Relaxed surfaces of Co3Rh2Pd4 (Cm)

Miller indices refer to the conventional cell with roughly a = 4.7 Å, b = 8.1 Å, c = 6.7 Å, beta = 103.6°. A slab's termination, or an adsorbate's site, needn't be the most stable one. Unless it was free, the lattice is the bulk crystal's, which may come from another functional.

A (010) slab (9 Co, 12 Pd and 6 Rh atoms, net moment 30.4 μB), relaxed in r2SCAN:
27
Lattice="4.6856 0 0 -1.5576 6.4744 0 0 0 25.1169" pbc="T T F"
Pd 1.593 2.078 7.138
Pd -0.01 4.363 7.18
Co 0.176 0.007 7.576
Rh 3.887 2.05 8.473
Rh 2.327 4.429 8.485
Co 0.87 6.471 8.592
Pd 1.543 2.075 9.837
Co 4.632 0.005 9.933
Pd -0.028 4.4 9.853
Pd 3.879 2.091 11.218
Pd 2.305 4.389 11.224
Co 2.305 0.01 11.26
Co 0.02 0.005 12.558
Rh 1.525 2.027 12.558
Rh -0.029 4.452 12.558
Co 2.305 0.01 13.857
Pd 3.879 2.091 13.899
Pd 2.305 4.389 13.893
Co 4.632 0.005 15.184
Pd 1.543 2.075 15.28
Pd -0.028 4.4 15.264
Co 0.87 6.471 16.525
Rh 3.887 2.05 16.644
Rh 2.327 4.429 16.632
Co 0.176 0.007 17.541
Pd -0.01 4.363 17.937
Pd 1.593 2.078 17.979

A (010) slab with O added as an adsorbate (18 Co, 1 O, 24 Pd and 12 Rh atoms, net moment 61 μB), relaxed in r2SCAN with the first 30 atoms held:
55
Lattice="3.128 6.4744 0 -6.2432 6.4744 0 0 0 25.1169" pbc="T T F"
Pd -0.01 4.363 5.93
Pd -4.651 8.552 5.888
Pd 0.035 8.552 5.888
Pd -1.567 10.837 5.93
Co -6.067 6.481 6.326
Co -1.381 6.481 6.326
Rh -0.799 2.05 7.223
Rh -2.359 4.429 7.235
Rh -2.356 8.524 7.223
Rh -3.916 10.903 7.235
Co -3.815 6.471 7.342
Co 0.87 6.471 7.342
Pd -0.028 4.4 8.603
Pd -4.701 8.55 8.587
Pd -0.015 8.55 8.587
Pd -1.585 10.874 8.603
Co -1.611 6.48 8.683
Co 3.074 6.48 8.683
Pd -0.806 2.091 9.968
Pd -2.381 4.389 9.974
Co -3.938 6.484 10.01
Co 0.748 6.484 10.01
Pd -2.364 8.565 9.968
Pd -3.938 10.863 9.974
Rh -0.029 4.452 11.308
Co -6.223 6.479 11.308
Co -1.537 6.479 11.308
Rh -4.718 8.501 11.308
Rh -0.033 8.501 11.308
Rh -1.587 10.926 11.308
Co -3.904 6.485 12.588
Co 0.742 6.483 12.61
Pd -2.36 8.573 12.647
Pd -3.943 10.855 12.641
Pd -0.807 2.099 12.65
Pd -2.374 4.382 12.651
Co -1.639 6.492 13.948
Co 3.039 6.474 13.914
Pd -0.021 4.443 14.036
Pd -4.708 8.531 14.02
Pd -0.007 8.507 14.045
Pd -1.581 10.882 13.998
Co -3.797 6.464 15.273
Rh -0.785 2.077 15.382
Rh -2.378 4.375 15.369
Rh -2.366 8.55 15.372
Rh -3.907 10.88 15.358
Co 0.903 6.469 15.521
Co -6.021 6.488 16.245
Co -1.547 6.45 16.338
Pd -0.028 4.265 16.733
Pd -4.64 8.529 16.734
Pd -1.57 10.859 16.684
Pd 0.037 8.651 16.766
O 0.047 6.478 17.241
